Relaxed point defects in TaV2C (Cmcm)

Each is one defect in a periodic cell, named by the atoms that it adds and removes. Nearby atoms may have rearranged, and its site needn't be the most stable one. Unless it was free, the lattice is the bulk crystal's, which may come from another functional.

O in place of one C atom (C15OTa16V32), relaxed in r2SCAN:
64
Lattice="6.1544 0 -6.9348 6.1544 0 6.9348 -6.1544 -8.8354 0" pbc="T T T"
Ta 0.004 -8.453 -5.2
C 1.542 -6.585 -5.2
Ta 4.632 -4.023 -5.2
C 6.158 -2.147 -5.2
V 0.004 -5.806 -3.864
V 3.085 -5.808 -3.857
V 4.612 -1.39 -3.86
V 7.705 -1.39 -3.86
V -1.537 -7.451 -3.077
V 1.545 -7.451 -3.077
V 3.074 -3.027 -3.075
V 6.158 -3.029 -3.07
C -3.073 -6.698 -1.732
C 0.004 -6.694 -1.74
C 3.081 -6.698 -1.732
Ta -1.533 -4.803 -1.735
Ta 1.541 -4.803 -1.735
Ta 4.621 -4.804 -1.729
C 1.549 -2.271 -1.733
C 4.613 -2.271 -1.731
C 7.703 -2.271 -1.732
Ta 3.081 -0.383 -1.732
Ta 6.158 -0.394 -1.747
Ta 9.236 -0.383 -1.732
V -4.609 -7.451 -0.387
V -1.532 -7.452 -0.395
V 1.54 -7.452 -0.395
V 4.617 -7.451 -0.387
V 0.004 -3.029 -0.395
V 3.088 -3.028 -0.39
V 6.158 -3.041 -0.399
V 9.229 -3.028 -0.39
V -3.069 -5.808 0.393
V 0.004 -5.798 0.384
V 3.077 -5.808 0.393
V 6.158 -5.806 0.4
V 1.551 -1.39 0.395
V 4.629 -1.385 0.379
V 7.688 -1.385 0.379
V 10.766 -1.39 0.395
Ta -3.066 -8.448 1.735
Ta 0.004 -8.366 1.735
Ta 3.074 -8.448 1.735
C -1.53 -6.551 1.735
C 1.537 -6.55 1.735
C 4.62 -6.585 1.735
Ta 4.559 -4.103 1.735
Ta 7.757 -4.103 1.735
Ta 1.53 -4.023 1.735
C 3.104 -2.163 1.735
C 9.212 -2.163 1.735
O 6.159 -1.849 1.735
V 0.004 -5.798 3.086
V 3.077 -5.808 3.078
V 4.629 -1.385 3.091
V 7.688 -1.384 3.091
V -1.532 -7.452 3.865
V 1.539 -7.452 3.865
V 3.088 -3.028 3.86
V 6.158 -3.041 3.869
C 0.004 -6.694 5.21
Ta 1.541 -4.804 5.205
C 4.613 -2.271 5.202
Ta 6.158 -0.394 5.217

F in place of one C atom (C15FTa16V32), relaxed in r2SCAN:
64
Lattice="6.1544 0 -6.9348 6.1544 0 6.9348 -6.1544 -8.8354 0" pbc="T T T"
Ta 0.003 -8.448 -5.199
C 1.543 -6.58 -5.2
Ta 4.629 -4.019 -5.2
C 6.158 -2.143 -5.199
V 0.004 -5.802 -3.863
V 3.086 -5.803 -3.853
V 4.613 -1.384 -3.862
V 7.704 -1.384 -3.862
V -1.538 -7.447 -3.078
V 1.545 -7.447 -3.078
V 3.069 -3.018 -3.074
V 6.158 -3.026 -3.083
C -3.073 -6.692 -1.732
C 0.004 -6.691 -1.739
C 3.081 -6.693 -1.731
Ta -1.537 -4.797 -1.733
Ta 1.545 -4.796 -1.732
Ta 4.617 -4.797 -1.731
C 1.546 -2.265 -1.719
C 4.617 -2.266 -1.746
C 7.7 -2.266 -1.746
Ta 3.081 -0.377 -1.732
Ta 6.158 -0.387 -1.745
Ta 9.236 -0.377 -1.732
V -4.609 -7.447 -0.386
V -1.534 -7.44 -0.399
V 1.542 -7.441 -0.399
V 4.617 -7.447 -0.386
V 0.004 -3.026 -0.381
V 3.094 -3.018 -0.39
V 6.158 -3.036 -0.447
V 9.224 -3.017 -0.39
V -3.068 -5.803 0.389
V 0.004 -5.778 0.38
V 3.076 -5.803 0.389
V 6.158 -5.802 0.398
V 1.549 -1.384 0.398
V 4.628 -1.359 0.378
V 7.689 -1.36 0.377
V 10.767 -1.384 0.398
Ta -3.053 -8.444 1.735
Ta 3.061 -8.444 1.735
Ta 0.004 -8.271 1.737
C 4.619 -6.58 1.735
C -1.541 -6.524 1.736
C 1.548 -6.524 1.736
Ta 4.538 -4.125 1.735
Ta 7.779 -4.125 1.735
Ta 1.533 -4.018 1.735
F 6.158 -2.414 1.723
C 9.206 -2.15 1.736
C 3.111 -2.149 1.736
V 0.004 -5.777 3.091
V 3.076 -5.803 3.082
V 4.627 -1.359 3.093
V 7.69 -1.36 3.094
V -1.534 -7.44 3.87
V 1.542 -7.44 3.87
V 3.094 -3.018 3.86
V 6.159 -3.037 3.915
C 0.004 -6.692 5.21
Ta 1.546 -4.796 5.203
C 4.617 -2.266 5.216
Ta 6.159 -0.387 5.215

N in place of one C atom (C15NTa16V32), relaxed in r2SCAN:
64
Lattice="6.1544 0 -6.9348 6.1544 0 6.9348 -6.1544 -8.8354 0" pbc="T T T"
Ta 0 -8.449 -5.201
C 1.54 -6.563 -5.201
Ta 4.617 -4.027 -5.201
C 6.154 -2.141 -5.201
V 0 -5.804 -3.861
V 3.078 -5.803 -3.859
V 4.612 -1.386 -3.859
V 7.697 -1.386 -3.859
V -1.54 -7.451 -3.077
V 1.54 -7.451 -3.077
V 3.072 -3.029 -3.076
V 6.154 -3.031 -3.074
C -3.077 -6.696 -1.734
C 0 -6.696 -1.736
C 3.077 -6.696 -1.734
Ta -1.538 -4.805 -1.735
Ta 1.538 -4.805 -1.735
Ta 4.617 -4.805 -1.732
C 1.539 -2.277 -1.735
C 4.615 -2.277 -1.732
C 7.694 -2.277 -1.732
Ta 3.077 -0.389 -1.734
Ta 6.154 -0.391 -1.736
Ta 9.232 -0.389 -1.734
V -4.615 -7.451 -0.391
V -1.538 -7.451 -0.393
V 1.538 -7.451 -0.393
V 4.615 -7.451 -0.391
V 0 -3.031 -0.393
V 3.082 -3.029 -0.391
V 6.154 -3.033 -0.387
V 9.227 -3.029 -0.391
V -3.077 -5.803 0.391
V 0 -5.801 0.388
V 3.077 -5.803 0.391
V 6.154 -5.804 0.393
V 1.543 -1.386 0.392
V 4.632 -1.39 0.395
V 7.677 -1.39 0.395
V 10.766 -1.386 0.392
Ta -3.071 -8.45 1.734
Ta 0 -8.42 1.734
Ta 3.071 -8.45 1.734
C -1.536 -6.554 1.734
C 1.536 -6.554 1.734
C 4.614 -6.563 1.734
Ta 1.537 -4.027 1.734
Ta 4.602 -4.05 1.734
Ta 7.707 -4.05 1.734
C 3.086 -2.148 1.734
N 6.154 -2.087 1.734
C 9.223 -2.148 1.734
V 0 -5.801 3.079
V 3.077 -5.803 3.076
V 4.632 -1.39 3.073
V 7.677 -1.39 3.073
V -1.538 -7.451 3.861
V 1.538 -7.451 3.861
V 3.082 -3.029 3.858
V 6.154 -3.033 3.854
C 0 -6.696 5.204
Ta 1.538 -4.805 5.203
C 4.615 -2.277 5.199
Ta 6.154 -0.391 5.204

Se in place of one C atom (C15SeTa16V32), relaxed in r2SCAN:
64
Lattice="6.1544 0 -6.9348 6.1544 0 6.9348 -6.1544 -8.8354 0" pbc="T T T"
Ta 0.004 -8.437 -5.2
C 1.541 -6.565 -5.2
Ta 4.634 -4.028 -5.2
C 6.158 -2.141 -5.2
V 0.004 -5.797 -3.858
V 3.095 -5.815 -3.851
V 4.628 -1.385 -3.86
V 7.688 -1.385 -3.86
V -1.532 -7.444 -3.078
V 1.54 -7.444 -3.078
V 3.092 -3.04 -3.068
V 6.158 -3.034 -3.085
C 4.613 -2.272 -1.756
C 7.704 -2.272 -1.756
Ta 6.158 -0.38 -1.755
C -3.073 -6.701 -1.732
C 0.004 -6.695 -1.735
C 3.081 -6.701 -1.732
Ta -1.539 -4.813 -1.725
Ta 1.547 -4.813 -1.725
Ta 4.616 -4.813 -1.74
C 1.549 -2.272 -1.708
Ta 3.081 -0.372 -1.732
Ta 9.236 -0.372 -1.732
V 6.158 -3.055 -0.478
V -4.615 -7.444 -0.387
V -1.532 -7.445 -0.397
V 1.54 -7.445 -0.397
V 4.623 -7.444 -0.387
V 0.004 -3.034 -0.38
V 3.071 -3.04 -0.397
V 9.246 -3.04 -0.397
V 4.517 -1.342 0.314
V 7.8 -1.342 0.314
V -3.059 -5.815 0.386
V 0.004 -5.798 0.387
V 3.067 -5.815 0.386
V 6.158 -5.797 0.393
V 1.534 -1.385 0.396
V 10.783 -1.385 0.396
Ta -3.091 -8.422 1.735
Ta 3.099 -8.422 1.735
Ta 0.004 -8.344 1.735
C -1.534 -6.559 1.735
C 1.542 -6.559 1.735
C 4.622 -6.565 1.735
Ta 4.532 -4.125 1.735
Ta 7.784 -4.125 1.735
Ta 1.528 -4.028 1.735
Se 6.158 -2.157 1.735
C 3.057 -2.113 1.735
C 9.26 -2.113 1.735
V 0.004 -5.799 3.083
V 3.067 -5.815 3.084
V 4.517 -1.341 3.156
V 7.8 -1.342 3.156
V -1.532 -7.445 3.868
V 1.54 -7.445 3.868
V 6.158 -3.055 3.948
V 3.071 -3.04 3.867
C 0.004 -6.695 5.205
Ta 1.547 -4.813 5.195
C 4.613 -2.272 5.227
Ta 6.158 -0.38 5.226

H in place of one C atom (C15HTa16V32), relaxed in r2SCAN:
64
Lattice="6.1544 0 -6.9348 6.1544 0 6.9348 -6.1544 -8.8354 0" pbc="T T T"
Ta 0.004 -8.458 -5.2
C 1.539 -6.586 -5.2
Ta 4.629 -4.028 -5.2
C 6.158 -2.147 -5.2
V 0.004 -5.821 -3.862
V 3.077 -5.81 -3.856
V 4.618 -1.394 -3.859
V 7.699 -1.394 -3.859
V -1.538 -7.467 -3.074
V 1.546 -7.468 -3.074
V 3.085 -3.039 -3.077
V 6.159 -3.041 -3.074
C -3.073 -6.708 -1.732
C 0.004 -6.705 -1.739
C 3.081 -6.709 -1.732
Ta -1.535 -4.812 -1.734
Ta 1.543 -4.812 -1.734
Ta 4.62 -4.812 -1.731
C 1.546 -2.297 -1.736
C 4.617 -2.297 -1.728
C 7.7 -2.297 -1.728
Ta 3.081 -0.404 -1.732
Ta 6.158 -0.409 -1.725
Ta 9.236 -0.405 -1.732
V -4.608 -7.468 -0.391
V -1.537 -7.451 -0.393
V 1.544 -7.451 -0.393
V 4.616 -7.468 -0.391
V 6.158 -3.068 -0.4
V 0.004 -3.041 -0.39
V 3.078 -3.039 -0.388
V 9.239 -3.039 -0.387
V -3.077 -5.81 0.391
V 0.004 -5.792 0.384
V 3.085 -5.811 0.391
V 6.158 -5.821 0.398
V 1.545 -1.393 0.395
V 4.624 -1.387 0.403
V 7.691 -1.388 0.406
V 10.772 -1.394 0.395
Ta -3.074 -8.452 1.735
Ta 3.082 -8.452 1.735
Ta 0.004 -8.326 1.736
C 4.623 -6.586 1.735
C -1.542 -6.539 1.735
C 1.55 -6.54 1.735
Ta 4.576 -4.083 1.734
Ta 7.741 -4.083 1.735
Ta 1.533 -4.028 1.735
C 3.106 -2.174 1.735
C 9.211 -2.174 1.736
H 6.158 -1.406 1.735
V 0.004 -5.792 3.087
V 3.085 -5.81 3.079
V 4.625 -1.388 3.065
V 7.693 -1.387 3.068
V -1.537 -7.451 3.863
V 1.545 -7.45 3.863
V 6.159 -3.067 3.87
V 3.078 -3.039 3.858
C 0.004 -6.705 5.209
Ta 1.543 -4.812 5.204
C 4.617 -2.297 5.199
Ta 6.158 -0.409 5.195

Cl in place of one C atom (C15ClTa16V32), relaxed in r2SCAN:
64
Lattice="6.1544 0 -6.9348 6.1544 0 6.9348 -6.1544 -8.8354 0" pbc="T T T"
Ta 0 -8.444 -5.201
C 1.538 -6.57 -5.201
Ta 4.628 -4.027 -5.201
C 6.154 -2.145 -5.201
V 0 -5.801 -3.862
V 3.087 -5.812 -3.854
V 4.618 -1.388 -3.86
V 7.691 -1.388 -3.86
V -1.539 -7.448 -3.08
V 1.539 -7.448 -3.08
V 3.08 -3.036 -3.072
V 6.154 -3.033 -3.08
C 4.61 -2.275 -1.751
C 7.699 -2.275 -1.751
Ta 6.154 -0.382 -1.754
C -3.077 -6.699 -1.734
C 0 -6.697 -1.739
C 3.077 -6.699 -1.734
Ta -1.541 -4.81 -1.732
Ta 1.541 -4.81 -1.732
Ta 4.614 -4.81 -1.736
C 1.544 -2.275 -1.716
Ta 3.077 -0.382 -1.734
Ta 9.232 -0.382 -1.734
V -4.616 -7.448 -0.387
V -1.537 -7.447 -0.399
V 1.537 -7.447 -0.399
V 4.616 -7.448 -0.387
V 0 -3.033 -0.388
V 3.075 -3.036 -0.396
V 6.154 -3.047 -0.444
V 9.234 -3.036 -0.396
V 4.566 -1.363 0.345
V 7.743 -1.363 0.345
V -3.067 -5.812 0.387
V 0 -5.798 0.383
V 3.067 -5.812 0.387
V 6.154 -5.801 0.394
V 1.537 -1.388 0.393
V 10.772 -1.388 0.393
Ta -3.082 -8.434 1.734
Ta 3.082 -8.434 1.734
Ta 0 -8.34 1.734
C -1.537 -6.555 1.734
C 1.537 -6.555 1.734
C 4.616 -6.57 1.734
Ta 4.543 -4.11 1.734
Ta 7.766 -4.11 1.734
Ta 1.526 -4.027 1.734
Cl 6.154 -2.156 1.734
C 3.067 -2.129 1.734
C 9.242 -2.129 1.734
V 0 -5.798 3.084
V 3.067 -5.812 3.081
V 4.566 -1.363 3.122
V 7.743 -1.363 3.122
V -1.537 -7.447 3.867
V 1.537 -7.447 3.867
V 3.075 -3.036 3.863
V 6.154 -3.047 3.912
C 0 -6.697 5.206
Ta 1.541 -4.81 5.199
C 4.61 -2.275 5.219
Ta 6.154 -0.382 5.221
